Relaxed structures: I4/mmm In(001) on Pbcn V2C(111)

4 cells of In(001) on 1 of V2C(111), with [010] along [10-1]; the film is strained by +3.8% and −1.6% in the plane and −2.3% along its normal. The learned potential PET-MAD placed the film on the substrate, for up to three pairs of terminations. DFT then relaxed up to 6 Å on each side of the interface, with the rest of the substrate held and the rest of the film rigid, and the same atoms of each slab alone.

The interface (C16In20V32), relaxed in r2SCAN+rVV10:
68
Lattice="6.727 0 0 -3.0152 6.6414 0 0 0 34.56" pbc="T T F"
C 1.941 1.085 6.567
V 1.829 3.08 6.593
C 0.563 4.624 6.676
V 3.922 1.143 6.766
V 0.032 0.991 7.138
V -0.938 5.836 7.2
C 5.31 2.377 7.312
C 3.823 5.631 7.296
V 1.869 5.654 7.677
V 3.915 3.707 7.88
V -0.076 3.513 8.258
V 2.076 1.688 8.655
V 4.874 1.431 9.123
V -2.755 6.182 9.33
C 3.474 2.794 9.601
C 1.988 6.114 9.607
V -0.004 5.944 9.732
V 2.081 4.173 10.076
C 1.63 0.672 10.303
C 0.113 4.005 10.261
V 4.871 3.928 10.52
V 0.206 2.033 10.738
V 3.039 1.756 11.24
V 5.071 0.033 11.513
V -1.814 6.394 12.018
V 0.259 4.478 12.22
C -1.732 4.406 12.449
C -0.23 1.097 12.453
V 3.007 4.248 12.625
V 5.116 2.481 13.012
C 3.129 2.323 13.188
C 1.631 5.641 13.163
V 1.14 2.276 13.424
V 3.229 0.345 13.639
V 6.068 0.045 14.094
V -1.649 5.005 14.364
V 1.177 4.694 14.865
V 3.292 2.834 15.135
C 1.271 2.732 15.376
C -0.263 6.035 15.357
V -0.72 2.542 15.565
V 1.326 0.773 15.768
C 6.136 0.644 16.12
C 4.652 3.971 16.053
V 4.209 0.441 16.227
V 3.315 5.352 16.582
V -0.724 5.001 16.993
V 1.455 3.616 17.131
In 4.165 2.605 17.927
In 1.603 0.949 18.482
In 1.342 6.044 18.787
In -0.118 3.412 19.53
In 3.969 5.051 19.512
In 5.764 0.998 20.945
In 2.528 2.905 21.131
In -0.517 6.205 21.233
In 0.768 1.075 23.454
In 4.132 1.075 23.454
In 0.942 4.396 23.454
In 4.306 4.396 23.454
In -0.826 2.728 25.755
In 2.537 2.728 25.755
In -0.652 6.048 25.755
In 2.711 6.048 25.755
In 0.769 1.071 28.084
In 4.133 1.071 28.084
In 0.943 4.392 28.084
In 4.307 4.392 28.084

The strained slab of I4/mmm In(001) alone (In20), relaxed in r2SCAN+rVV10:
20
Lattice="6.727 0 0 -3.0152 6.6414 0 0 0 22.4" pbc="T T F"
In 0.749 1.027 6.529
In 4.112 1.027 6.529
In 0.923 4.348 6.529
In 4.286 4.348 6.529
In -0.846 2.688 8.851
In 2.517 2.688 8.851
In -0.672 6.008 8.851
In 2.691 6.008 8.851
In 0.75 1.028 11.2
In 4.113 1.028 11.2
In 0.924 4.349 11.2
In 4.287 4.349 11.2
In -0.845 2.681 13.5
In 2.519 2.681 13.5
In -0.671 6.001 13.5
In 2.693 6.001 13.5
In 0.751 1.024 15.829
In 4.114 1.024 15.829
In 0.925 4.345 15.829
In 4.288 4.345 15.829

The interface (C16In20V32), relaxed in r2SCAN+rVV10:
68
Lattice="6.727 0 0 -3.0152 6.6414 0 0 0 35.84" pbc="T T F"
V 2.178 1.666 7.028
V 4.887 1.341 7.576
C 3.533 2.842 7.665
C 1.996 6.005 7.681
V 3.939 6.111 7.792
V 0.054 5.942 8.144
V 2.069 4.121 8.32
C 0.088 3.962 8.391
C 1.642 0.673 8.546
V 4.858 3.933 8.741
V 0.194 2.038 8.962
V 3.034 1.8 9.482
V 5.092 0.009 9.744
V -1.84 6.393 10.23
V 0.247 4.51 10.426
C -0.234 1.108 10.695
C -1.727 4.423 10.687
V 3.015 4.252 10.835
V 5.119 2.493 11.22
C 3.143 2.321 11.41
C 1.632 5.63 11.399
V 1.162 2.244 11.626
V 3.234 0.34 11.865
V 6.065 0.066 12.336
V -1.648 4.976 12.637
V 1.196 4.701 13.117
V 3.274 2.792 13.349
C 1.285 2.723 13.569
C -0.238 6.045 13.57
V -0.701 2.565 13.732
V 1.412 0.804 14.13
C 6.162 0.644 14.297
C 4.647 3.956 14.297
V 4.176 0.562 14.469
V 3.225 5.308 14.759
V -0.645 5.01 15.216
V 1.364 3.337 15.498
V 4.217 3.007 16.006
V -0.454 1.165 16.256
C 4.279 1.028 16.42
C 2.772 4.374 16.48
V 2.307 0.911 16.657
V 1.352 5.771 16.93
C 0.896 2.346 17.211
C -0.583 5.656 17.224
V 4.206 5.519 17.272
V -0.542 3.707 17.597
V 2.301 3.361 18.084
In 4.385 1.536 18.713
In 0.563 1.05 19.143
In 1.006 5.277 19.677
In 4.445 4.548 19.863
In 2.299 2.703 21.008
In -0.542 3.265 21.892
In 3.533 6.559 22.048
In 3.264 0.084 22.106
In 1.524 1.655 24.27
In 4.887 1.655 24.27
In -1.666 4.976 24.27
In 1.698 4.976 24.27
In -0.071 3.308 26.571
In 3.292 3.308 26.571
In 0.103 6.628 26.571
In 3.467 6.628 26.571
In 1.524 1.651 28.9
In 4.888 1.651 28.9
In -1.665 4.972 28.9
In 1.699 4.972 28.9

The interface (C16In20V32), relaxed in r2SCAN+rVV10:
68
Lattice="6.727 0 0 -3.0152 6.6414 0 0 0 35.84" pbc="T T F"
V 0.044 2.977 7.039
V 2.058 1.729 7.22
V 4.883 1.429 7.774
C 3.499 2.859 7.888
C 1.989 6.09 7.89
V -2.798 6.256 7.955
V 0.071 6.02 8.414
V 2.095 4.184 8.473
C 0.1 4.038 8.677
C 1.656 0.701 8.803
V 4.832 3.973 8.934
V 0.235 2.055 9.264
V 3.016 1.852 9.704
V 5.113 0.013 9.982
V -1.844 6.398 10.477
V 0.246 4.512 10.643
C -1.728 4.428 10.909
C -0.235 1.107 10.964
V 3.016 4.258 11.083
V 5.115 2.503 11.456
C 3.143 2.324 11.647
C 1.631 5.632 11.634
V 1.169 2.241 11.887
V 3.233 0.341 12.096
V 6.064 0.053 12.593
V -1.644 4.982 12.857
V 1.204 4.694 13.35
V 3.281 2.793 13.59
C 1.292 2.726 13.832
C -0.222 6.042 13.798
V -0.695 2.562 13.991
V 1.42 0.795 14.354
C 6.154 0.64 14.525
C 4.65 3.954 14.523
V 4.164 0.547 14.749
V 3.232 5.313 14.963
V -0.661 5.018 15.439
V 1.415 3.284 15.785
V 4.196 3.014 16.234
V -0.473 1.083 16.46
C 2.784 4.357 16.723
C 4.272 1.079 16.752
V 2.303 0.882 16.878
V 1.392 5.755 17.182
C 0.858 2.19 17.418
C -0.588 5.63 17.454
V -0.443 3.642 17.646
V 4.191 5.42 17.573
In 1.993 3.488 19.005
In 5.833 0.636 19.281
In 2.492 0.063 19.641
In 4.746 3.475 19.888
In 0.473 1.809 21.804
In 0.649 4.933 21.795
In 3.774 1.697 22.092
In 3.887 5.242 22.052
In 2.053 0.122 24.294
In 5.417 0.122 24.294
In -1.136 3.443 24.294
In 2.227 3.443 24.294
In 0.459 1.775 26.595
In 3.822 1.775 26.595
In 0.633 5.096 26.595
In 3.996 5.096 26.595
In 2.054 0.119 28.924
In 5.418 0.119 28.924
In -1.135 3.439 28.924
In 2.228 3.439 28.924
